Relaxed structures: amorphous Hf54Al29Y17 oxynitride with 37% N

A learned potential made each cell by melting and quenching, and DFT then relaxed it at 0 K.

A cell of the glass, with its volume free (Al12Hf22N23O38Y7), relaxed in r2SCAN+rVV10:
102
Lattice="10.8515 0 0 0 10.8515 0 0 0 10.8515" pbc="T T T"
N 0.001 3.298 0.244
Hf 2.842 2.311 0.256
O 2.243 6.904 0.346
O 7.156 10.035 0.308
Hf 1.063 4.975 0.562
Al 6.116 2.199 0.713
N 5.253 6.477 0.652
N 3.013 4.313 0.875
Hf 7.247 6.016 0.856
Y 5.141 8.788 0.911
Al 9.235 3.635 1.02
O 10.698 8.37 1.015
Y 0.973 10.485 1.034
O 6.203 3.867 1.331
Hf 8.405 0.65 1.582
N 8.03 7.809 1.675
N 2.563 1.129 1.849
O 3.074 8.95 1.891
Hf 4.652 4.994 1.987
O 8.922 5.2 2.011
O 6.302 1.227 2.128
Al 2.21 7.371 2.178
Hf 9.948 7.025 2.311
N 8.846 2.486 2.392
N 0.891 5.897 2.46
O 10.317 10.817 2.76
O 3.483 6.34 3.144
O 6.189 5.665 3.183
N 5.427 8.589 3.287
O 7.726 10.585 3.346
Hf 7.505 8.629 3.486
Hf 2.902 1.707 3.647
Y 7.67 4.005 3.638
O 3.894 3.695 3.684
O 1.565 8.336 3.806
Al 6.25 0.807 3.906
O 1.303 3.044 3.884
Hf 2.063 4.874 3.85
Hf 3.509 9.49 3.874
O 4.498 0.445 3.992
Y 10.304 1.92 4.03
N 9.525 7.948 4.028
Hf 0.008 9.689 4.475
O 6.258 2.579 4.636
Hf 5.201 6.971 4.593
N 1.847 0.168 4.709
O 7.164 7.251 5.027
Al 4.811 3.441 5.245
N 9.104 3.431 5.311
N 3.716 8.215 5.435
O 6.677 0.295 5.599
O 9.896 0.284 5.562
N 2.085 5.551 5.731
O 5.414 5.04 5.754
Hf 9.065 7.328 5.984
Hf 1.911 7.559 6.028
N 3.495 2.645 6.289
N 0.023 8.527 6.266
Y 7.846 1.959 6.529
O 8.246 9.104 6.467
Hf 1.978 1.057 6.571
Al 10.085 3.948 6.773
O 0.816 3.035 6.934
Al 6.752 10.034 6.914
O 10.137 5.76 7.026
O 5.619 8.742 7.148
Hf 2.341 4.21 7.327
Al 6.291 5.04 7.306
O 7.671 6.261 7.457
Hf 9.877 9.929 7.582
N 3.324 10.835 7.793
N 0.559 0.358 7.927
N 6.544 3.343 7.911
O 2.534 8.016 7.938
Al 4.012 9.099 7.922
O 6.332 0.371 8.212
O 8.827 0.821 8.242
Y 4.741 1.883 8.293
O 5.278 6.046 8.333
N 9.382 3.542 8.44
Hf 6.486 7.66 8.72
O 1.836 5.659 8.809
O 7.898 9.36 8.873
O 3.432 3.599 8.963
Hf 9.228 5.643 8.966
O 10.254 8.404 9.011
Al 1.947 10.728 9.028
Al 7.769 3.184 9.297
Al 7.56 0.21 9.54
O 4.804 8.561 9.527
Hf 10.417 1.657 9.559
Hf 1.199 7.597 9.56
Y 3.813 5.673 9.87
N 7.909 6.982 10.021
N 1.51 1.23 10.138
O 1.878 9.387 10.121
O 10.627 6.151 10.306
N 7.612 1.834 10.534
O 8.19 4.483 10.522
O 4.713 1.78 10.588
Hf 8.895 8.792 10.705
N 9.725 0.027 10.778

A cell of the glass, with its volume free (Al11Hf22N22O38Y7), relaxed in r2SCAN+rVV10:
100
Lattice="10.9404 0 0 0 10.9404 0 0 0 10.9404" pbc="T T T"
Y 10.553 3.35 0.033
Hf 1.718 0.79 0.22
Hf 9.014 6.838 0.174
Hf 1.206 6.489 0.414
N 4.43 1.93 0.468
O 10.58 1.169 0.551
N 7.926 2.779 0.732
Y 3.211 3.725 0.741
N 2.806 7.614 0.676
O 9.358 5.055 0.979
O 4.74 5.42 1.126
O 8.148 0.071 1.212
Hf 6.382 1.51 1.398
O 7.521 7.028 1.542
Hf 7.012 9.222 1.53
O 10.681 7.352 1.565
O 1.194 4.783 1.675
N 2.273 10.563 1.834
O 5.567 10.683 2.041
Al 9.371 1.15 2.105
O 2.033 2.326 2.089
Al 8.5 3.918 2.053
Hf 3.301 8.805 2.225
O 10.045 2.951 2.36
N 5.26 8.134 2.429
Hf 5.997 6.252 2.521
Al 0.774 3.323 2.848
Y 3.712 0.996 2.939
O 5.258 2.543 2.859
N 10.276 10.806 3.041
O 7.191 4.469 3.107
Al 1.003 10.198 3.17
O 7.98 1.676 3.306
O 7.767 9.349 3.306
Hf 0.181 7.043 3.597
N 1.776 8.42 3.592
Al 5.833 3.702 3.989
O 4.75 5.141 4.078
O 3.867 10.039 4.217
O 9.643 5.645 4.304
O 6.772 6.901 4.395
Y 5.881 9.205 4.464
Hf 9.215 9.985 4.533
N 0.869 3.101 4.653
O 1.348 5.8 4.717
N 10.096 8.224 4.845
O 1.359 10.767 4.851
O 3.192 1.878 5.051
O 6.198 0.375 5.19
Hf 7.702 1.892 5.242
Y 2.877 4.285 5.174
Al 1.428 1.498 5.424
Hf 2.505 9.048 5.492
Hf 8.557 6.957 5.551
N 5.909 2.969 5.695
Hf 10.749 4.628 5.736
Hf 5.381 6.305 5.833
O 7.707 8.882 5.942
N 8.84 0.421 6.189
N 4.426 8.089 6.224
Hf 4.639 1.056 6.26
N 9.099 3.307 6.262
N 4.154 5.076 6.895
O 3.16 10.533 6.857
N 7 6.064 7.014
N 9.838 6.105 7.063
O 1.457 4.513 7.157
N 0.966 1.503 7.253
N 1.348 8.241 7.304
Al 5.321 3.694 7.364
Hf 9.89 1.768 7.471
Hf 7.895 9.949 7.627
Al 4.913 9.11 7.796
O 5.604 10.806 7.785
N 4.052 2.356 7.875
Hf 8.416 4.664 7.895
Al 10.621 7.553 7.997
Y 2.936 6.547 8.053
Hf 2.067 2.915 8.245
O 9.467 8.927 8.277
O 6.517 8.564 8.419
Hf 2.031 9.863 8.457
N 6.684 3.442 8.562
Al 6.615 6.819 8.703
O 8.758 0.574 8.845
O 3.575 8.664 8.855
N 9.542 3.21 9.006
O 5.049 6.54 9.419
O 8.029 6.117 9.516
Hf 4.744 1.251 9.551
O 3.104 0.18 9.724
Hf 7.786 2.28 9.734
O 10.86 6.938 9.791
O 0.783 10.236 10.002
O 2.665 5.493 10.099
N 1.682 2.733 10.206
O 6.52 0.745 10.297
Y 9.626 10.309 10.486
Al 4.064 6.497 10.842
O 8.258 8.725 10.88

A cell of the glass, with its volume free (Al12Hf22N22O38Y6), relaxed in r2SCAN+rVV10:
100
Lattice="10.8275 0 0 0 10.8275 0 0 0 10.8275" pbc="T T T"
Al 4.432 0.281 0.245
O 7.241 7.445 0.363
Y 3.174 7.523 0.505
O 8.899 1.884 0.607
O 3.619 3.96 0.635
O 8.904 4.584 0.669
N 1.037 4.01 0.921
N 4.962 6.294 0.919
O 0.891 0.531 1.295
O 10.658 6.653 1.693
O 1.754 8.854 1.949
Y 2.824 2.097 2.04
N 4.188 0.311 2.077
Al 8.269 1.217 2.082
Al 4.17 5.102 2.067
Hf 6.294 7.178 2.207
Al 8.544 4.187 2.348
Al 0.407 10.269 2.615
O 7.262 10.752 2.634
O 7.54 2.739 2.706
N 2.587 6.141 2.723
Hf 1.027 4.697 2.823
O 9.706 0.476 2.935
Al 9.339 7.013 2.914
O 8.047 8.256 2.877
O 4.563 3.396 2.955
Al 1.184 7.473 3.03
N 7.918 5.738 3.09
N 4.9 8.581 3.087
Hf 3.188 9.744 3.12
O 10.464 8.784 3.371
O 9.918 3.728 3.512
Al 5.738 10.467 3.476
N 5.166 5.815 3.58
Al 6.101 2.801 3.717
N 1.987 3.214 3.897
O 1.465 0.048 4.004
N 10.752 6.185 4.109
Hf 8.578 9.835 4.069
O 5.638 1.253 4.27
Hf 3.969 7.117 4.561
Y 0.182 1.85 4.729
N 2.038 8.203 4.663
Hf 3.746 3.856 4.914
Hf 6.82 5.688 4.859
Al 9.927 4.791 5.023
O 6.748 9.877 5.038
O 3.892 10.242 4.993
N 6.145 3.837 5.27
O 9.457 0.36 5.535
Hf 0.039 7.648 5.577
O 8.884 8.309 5.551
O 5.783 7.248 5.799
O 3.367 5.561 5.882
O 8.595 5.462 5.95
Hf 2.167 9.946 6.016
O 10.582 3.581 6.13
Y 5.235 0.63 6.332
O 4.099 2.689 6.452
Hf 7.171 8.526 6.74
O 0.371 9.28 6.744
N 1.067 1.163 7.048
N 0.2 6.546 7.222
Hf 10.092 0.075 7.424
Hf 5.911 3.55 7.36
O 2.694 8.257 7.434
O 3.416 10.697 7.543
N 5.981 9.804 7.847
N 6.466 1.785 7.904
Hf 0.213 3.018 8.032
Hf 9.108 5.887 7.962
O 8.538 9.674 8.027
Y 2.903 5.806 8.09
N 7.468 7.186 8.294
O 7.45 4.49 8.381
Hf 4.262 8.987 8.512
O 1.923 3.947 8.713
Hf 0.684 8.015 8.701
N 9.327 1.584 8.753
O 4.658 4.341 8.819
Hf 2.145 0.629 8.935
Hf 7.241 0.293 8.987
N 9.97 4.397 9.135
O 4.442 7.13 9.16
N 0.6 10.146 9.261
N 9.875 7.184 9.622
O 0.906 2.018 9.822
Hf 8.319 8.341 9.829
Hf 8.372 3.287 9.939
Y 6.142 5.905 9.878
N 1.69 6.693 9.912
O 3.554 9.729 10.237
N 3.5 1.758 10.301
Al 4.748 3.196 10.268
Al 2.108 3.322 10.398
O 6.068 0.224 10.533
Hf 10.338 0.606 10.591
O 6.423 3.508 10.635
O 8.752 10.189 10.588
Hf 10.811 5.577 10.747

A cell of the glass, with its volume free (Al12Hf22N23O38Y7), relaxed in r2SCAN+rVV10:
102
Lattice="10.8995 0 0 0 10.8995 0 0 0 10.8995" pbc="T T T"
O 8.066 7.466 0.061
N 4.511 3.722 0.454
Y 5.913 7.384 0.457
Al 0.019 3.53 0.695
O 9.657 5.007 0.785
Hf 8.876 9.059 0.898
N 6.823 5.312 0.985
Hf 1.399 8.559 1.034
O 6.82 9.407 1.112
Al 8.652 1.045 1.251
N 6.81 1.242 1.34
O 1.358 2.291 1.331
Hf 4.877 1.827 1.538
O 9.633 2.459 1.63
O 4.156 6.213 1.607
Al 8.308 5.309 1.975
O 1.449 6.685 2.092
O 10.401 8.382 2.123
O 3.151 8.636 2.189
Hf 5.398 4.791 2.329
N 1.208 10.559 2.284
O 8.892 10.569 2.479
Al 3.069 6.953 2.79
Al 1.271 1.435 2.902
Hf 6.668 10.412 3.047
N 4.6 3.139 3.115
O 8.009 3.977 3.101
O 10.88 4.611 3.082
O 8.734 6.594 3.139
N 4.783 0.324 3.168
Al 9.659 3.282 3.27
Hf 10.801 6.636 3.445
O 6.307 8.506 3.506
Hf 10.619 9.869 3.621
Hf 3.042 10.224 3.554
O 0.001 2.146 3.866
O 0.996 8.409 4.206
N 6.077 5.592 4.274
N 2.396 1.206 4.371
N 3.234 6.359 4.484
Hf 4.315 2.003 4.712
Hf 7.307 7.326 4.769
Y 1.308 3.968 4.937
O 7.507 10.654 4.867
O 9.307 3.364 5.063
O 9.261 8.423 5.137
Hf 7.475 4.228 5.159
Al 4.456 5.198 5.183
N 10.531 0.049 5.345
O 6.228 2.703 5.426
N 0.523 6.137 5.434
N 3.07 9.516 5.447
Al 10.088 1.878 5.609
N 3.402 3.68 5.75
Hf 2.213 7.612 5.782
N 8.335 5.95 6.114
O 5.102 0.65 6.204
Hf 8.858 10.216 6.244
O 0.524 2.59 6.597
N 6.422 8.147 6.611
Hf 4.717 9.609 6.596
Y 1.576 0.413 6.692
O 8.673 1.39 6.7
Hf 10.122 6.967 6.717
O 5.202 5.106 6.916
Hf 6.636 1.709 7.164
O 7.586 3.587 7.38
N 3.719 7.619 7.371
Al 3.985 3.873 7.454
N 0.966 8.356 7.646
Al 8.435 5.045 7.7
O 10.482 0.041 7.942
O 8.998 8.557 7.943
O 7.201 10.583 7.9
Hf 5.427 6.78 7.961
Al 7.262 8.83 8.092
O 4.829 2.491 8.192
N 3.746 10.332 8.241
N 10.144 5.54 8.287
Y 0.947 3.734 8.622
O 2.971 4.616 8.678
Al 3.794 1.173 8.908
N 2.022 1.663 8.925
Hf 2.704 8.607 8.879
Y 9.203 1.458 8.973
O 7.573 5.731 9.069
Hf 10.691 9.341 9.052
O 7.061 1.871 9.319
O 6.099 8.486 9.357
O 4.986 5.992 9.783
O 10.374 2.862 10.003
Y 6.307 4.01 10.073
Hf 9.387 6.204 10.122
N 1.421 9.835 10.24
Y 6.355 10.829 10.294
O 2.661 7.418 10.541
O 10.473 7.904 10.563
N 9.017 10.732 10.611
Hf 3.218 5.206 10.683
N 4.051 0.756 10.774
Hf 1.977 0.882 10.789
O 1.305 4.558 10.786

A cell of the glass, with its volume free (Al11Hf22N22O38Y7), relaxed in r2SCAN+rVV10:
100
Lattice="10.9119 0 0 0 10.9119 0 0 0 10.9119" pbc="T T T"
Y 1.702 0.628 0.209
Hf 8.978 1.22 0.417
Hf 10.67 8.995 0.356
O 10.863 2.093 0.546
Al 7.256 9.533 0.534
Y 8.356 6.769 0.622
O 10.337 5.542 0.68
Y 5.428 1.162 0.919
N 1.45 7.958 1.023
O 5.836 6.329 1.157
O 8.811 8.948 1.243
N 7.716 2.542 1.313
Hf 1.317 5.966 1.309
O 3.197 5.354 1.367
Hf 6.723 4.268 1.572
O 5.941 9.686 1.676
O 4.904 3.2 2.01
N 2.294 1.738 2.089
O 0.654 10.154 2.09
O 8.134 5.554 2.362
O 9.472 0.781 2.472
Hf 0.187 2.425 2.457
Hf 3.034 3.688 2.559
O 1.004 4.261 2.577
Y 4.461 6.763 2.863
Al 1.666 8.602 2.856
O 3.491 8.68 2.872
O 1.009 6.757 3.348
N 5.933 0.925 3.37
Hf 7.863 1.89 3.37
O 9.655 3.283 3.585
Y 9.819 5.453 3.577
Al 10.645 10.687 3.621
N 6.732 3.688 3.691
Hf 5.386 9.749 3.651
Al 5.245 2.562 3.82
Hf 2.409 0.853 3.953
O 3.37 5.179 3.951
O 5.996 7.739 4.086
N 0.489 1.406 4.344
N 3.418 2.593 4.414
N 1.118 9.424 4.518
O 9.4 10.235 4.803
N 3.779 10.449 4.923
Hf 1.914 5.781 5.208
Al 10.211 2.596 5.302
O 9.054 7.463 5.269
N 8.367 1.952 5.436
N 6.551 9.966 5.429
O 8.856 4.862 5.493
O 3.259 7.334 5.512
O 0.422 4.321 5.593
Hf 7.124 3.879 5.741
O 5.473 2.615 5.824
Hf 6.938 7.666 5.889
Hf 10.442 8.898 5.888
Al 3.834 3.337 6.083
Hf 5.036 0.572 6.223
Hf 2.64 9.184 6.158
Hf 8.047 0.053 6.304
O 0.54 7.055 6.326
N 6.052 5.65 6.402
N 2.994 4.818 6.773
Hf 9.829 5.934 6.812
O 10.48 2.192 7.132
O 0.963 9.984 7.086
Hf 4.285 6.474 7.225
O 3.489 2.1 7.306
O 5.542 8.203 7.282
N 9.197 9.689 7.587
O 3.756 10.473 7.57
N 6.44 0.519 7.728
N 8.207 6.83 7.712
Y 1.399 3.465 7.823
N 7.606 3.57 7.86
O 2.872 7.901 7.963
Al 9.376 3.191 8.218
Hf 10.893 0.166 8.448
N 10.412 4.701 8.455
Hf 6.976 5.4 8.536
Al 3.16 0.928 8.594
Al 8.596 8.278 8.796
N 1.468 1.462 9.012
Y 5.423 9.707 9.004
Hf 6.945 1.903 9.117
O 5.091 6.044 9.114
O 9.07 1.911 9.367
Al 10.686 5.881 9.841
O 1.315 9.629 9.813
N 9.97 7.598 9.877
Hf 2.347 7.917 9.897
O 1.555 6.002 10.037
N 7.015 8.228 10.066
O 3.876 0.404 10.159
O 5.58 2.686 10.21
O 10.189 10.711 10.348
O 4.203 8.259 10.445
O 7.488 5.093 10.458
Al 5.511 7.092 10.52
N 7.17 0.259 10.587

A cell of the glass, with its volume free (Al12Hf20N21O37Y7), relaxed in r2SCAN+rVV10:
97
Lattice="10.7386 0 0 0 10.7386 0 0 0 10.7386" pbc="T T T"
O 4.303 6.77 0.015
Hf 2.453 7.841 0.144
O 4.078 2.79 0.197
Hf 3.281 4.804 0.187
O 9.337 3.474 0.372
Hf 8.741 7.086 0.625
N 8.775 0.417 0.686
Y 2.099 1.445 0.696
N 1.528 3.758 0.724
Hf 10.413 9.95 0.907
Al 4.786 10.109 0.964
O 3.05 10.146 1.084
Hf 5.759 3.211 1.207
N 5.788 0.916 1.369
Hf 5.778 6.634 1.533
O 10.202 5.769 1.586
O 7.617 5.702 1.7
Al 7.637 0.889 1.941
N 4.618 4.839 1.868
O 9.263 8.53 1.934
N 1.841 7.592 2.023
O 5.268 8.659 1.965
Hf 8.83 4.143 2.342
N 0.615 0.121 2.381
Al 1.291 3.751 2.548
N 7.416 2.606 2.633
Al 0.503 6.617 2.81
O 2.216 2.352 3.12
O 10.424 3.137 3.095
Y 2.372 9.523 3.069
Al 5.703 0.988 3.271
O 1.45 5.238 3.444
O 7.17 10.607 3.396
O 5.704 6.711 3.627
O 4.405 10.595 3.59
Y 3.468 6.034 3.845
Hf 0.605 1.414 4.047
Hf 5.438 8.737 4.037
Y 8.869 9.124 4.113
O 7.818 4.644 4.203
O 10.353 7.343 4.21
Al 7.145 3.025 4.517
N 3.581 8.157 4.547
N 5.38 2.24 4.628
O 9.795 0.195 4.767
O 1.994 0.105 4.892
Hf 3.797 0.875 5.35
N 7.062 8.352 5.312
Y 6.857 5.984 5.62
O 3.957 5.095 5.711
O 8.31 2.569 5.84
Al 4.537 3.466 5.925
N 0.165 2.407 6.031
Al 10.547 7.053 5.976
Al 9.32 1.064 6.187
O 1.569 7.034 6.158
O 9.161 5.889 6.437
Hf 2.862 8.61 6.411
N 4.744 10.163 6.473
O 7.576 0.379 6.559
O 6.148 3.824 6.592
Al 6.603 9.621 6.613
N 3.2 2.361 6.651
Hf 9.946 3.929 7.006
N 10.01 8.419 7.082
Hf 6.975 2.114 7.497
Hf 1.439 1.617 7.627
N 1.964 10.184 7.588
Y 2.607 5.686 7.654
O 10.047 0.639 7.814
O 0.499 5.145 7.89
N 3.773 7.636 7.904
O 6.849 6.096 8.154
Hf 8.556 7.509 8.184
N 6.973 8.779 8.164
O 8.351 3.541 8.303
O 5.258 1.615 8.408
Hf 0.168 9.643 8.455
Hf 3.947 10.632 8.469
O 0.159 2.96 8.847
O 3.808 4.369 8.966
O 7.711 1.193 9.133
Al 4.02 2.646 9.117
Hf 5.458 7.62 9.099
Al 7.568 4.855 9.231
N 2.741 1.388 9.251
O 9.066 5.852 9.656
O 9.247 8.653 9.795
Hf 9.417 1.822 9.924
N 4.936 9.574 9.927
Hf 0.242 4.73 10.113
N 1.786 6.091 10.059
Y 7.262 9.976 10.052
O 0.3 0.598 10.186
O 0.959 8.93 10.219
O 6.539 4.043 10.359
N 6.908 7.556 10.728
